Relaxed crystal structures

ZrBr2 (P-1), relaxed in r2SCAN+rVV10:
{"group": "P-1", "cell": {"a": 8.36, "b": 8.45, "c": 8.518, "alpha": 107.47, "beta": 107.62, "gamma": 107.08}, "sites": [["Zr", "2i", 0.0339, 0.1043, 0.3046], ["Zr", "2i", 0.1024, 0.3069, 0.0353], ["Zr", "2i", 0.2637, 0.0296, 0.0883], ["Br", "2i", 0.0797, 0.2315, 0.6861], ["Br", "2i", 0.1508, 0.4612, 0.3804], ["Br", "2i", 0.2363, 0.6924, 0.0818], ["Br", "2i", 0.3136, 0.9239, 0.7775], ["Br", "2i", 0.379, 0.1474, 0.4502], ["Br", "2i", 0.4558, 0.3762, 0.1498]]}

NiZr2S4 (P-3m1), relaxed in r2SCAN+rVV10:
{"group": "P-3m1", "cell": {"a": 7.301, "c": 5.78}, "sites": [["Zr", "1a", 0, 0, 0], ["Zr", "3e", 0.5, 0, 0], ["Ni", "2d", "1/3", "2/3", 0.3461], ["S", "2d", "1/3", "2/3", 0.7385], ["S", "6i", 0.1641, 0.8359, 0.2565]]}

PdZr2S4 (P-3m1), relaxed in r2SCAN+rVV10:
{"group": "P-3m1", "cell": {"a": 7.453, "c": 6.037}, "sites": [["Zr", "1a", 0, 0, 0], ["Zr", "3e", 0.5, 0, 0], ["Pd", "2d", "1/3", "2/3", 0.3558], ["S", "2d", "1/3", "2/3", 0.7617], ["S", "6i", 0.1595, 0.8405, 0.2401]]}

PdZr2S4 (Pm), no spin, relaxed in r2SCAN+rVV10:
{"group": "Pm", "cell": {"a": 6.414, "b": 3.74, "c": 6.041, "beta": 88.88}, "sites": [["Zr", "1a", 0, 0, 0], ["Zr", "1b", 0.4998, 0.5, 0.0436], ["S", "1a", 0.3067, 0, 0.264], ["S", "1b", 0.8525, 0.5, 0.2522], ["S", "1a", 0.6611, 0, 0.787], ["S", "1b", 0.18, 0.5, 0.7757], ["Pd", "1a", 0.6529, 0, 0.381]]}

NiZr2S4 (R-3m), relaxed in r2SCAN+rVV10:
{"group": "R-3m", "cell": {"a": 7.314, "c": 18.577}, "sites": [["Zr", "3a", 0, 0, 0], ["Zr", "9e", 0.5, 0, 0], ["Ni", "6c", 0, 0, 0.4329], ["S", "6c", 0, 0, 0.2527], ["S", "18h", 0.1641, 0.8359, 0.0804]]}

NiZr2S4 (C2/m), no spin, relaxed in r2SCAN+rVV10:
{"group": "C2/m", "cell": {"a": 13.358, "b": 3.684, "c": 12.579, "beta": 118.94}, "sites": [["Zr", "4i", 0.7488, 0, 0.6258], ["Zr", "4i", 0.2533, 0, 0.8738], ["Ni", "4i", 0.9257, 0, 0.879], ["S", "4i", 0.381, 0, 0.7734], ["S", "4i", 0.8794, 0, 0.0283], ["S", "4i", 0.3746, 0, 0.2701], ["S", "4i", 0.8732, 0, 0.5206]]}
